Relaxed crystal structures

SrCN2 (R-3m), relaxed in r2SCAN+rVV10:
{"group": "R-3m", "cell": {"a": 3.947, "c": 15.091}, "sites": [["Sr", "3a", 0, 0, 0], ["C", "3b", 0, 0, 0.5], ["N", "6c", 0, 0, 0.4185]]}

Ca3C3Cl2 (Cmcm), relaxed in r2SCAN+rVV10:
{"group": "Cmcm", "cell": {"a": 3.818, "b": 13.329, "c": 11.477}, "sites": [["Ca", "4c", 0, 0.1213, 0.25], ["Ca", "8f", 0, 0.3442, 0.061], ["C", "4c", 0, 0.7433, 0.25], ["C", "8f", 0, 0.267, 0.6351], ["Cl", "4a", 0, 0, 0], ["Cl", "4c", 0, 0.4707, 0.25]]}

NaOCN (R3m), relaxed in r2SCAN+rVV10:
{"group": "R3m", "cell": {"a": 3.534, "c": 15.051}, "sites": [["Na", "3a", 0, 0, 0], ["C", "3a", 0, 0, 0.4968], ["O", "3a", 0, 0, 0.5778], ["N", "3a", 0, 0, 0.4183]]}

KSCN (Pbcm), relaxed in r2SCAN+rVV10:
{"group": "Pbcm", "cell": {"a": 6.632, "b": 6.623, "c": 7.353}, "sites": [["K", "4c", 0.1959, 0.25, 0], ["C", "4d", 0.2315, 0.711, 0.25], ["N", "4d", 0.1092, 0.5814, 0.25], ["S", "4d", 0.3996, 0.8903, 0.25]]}
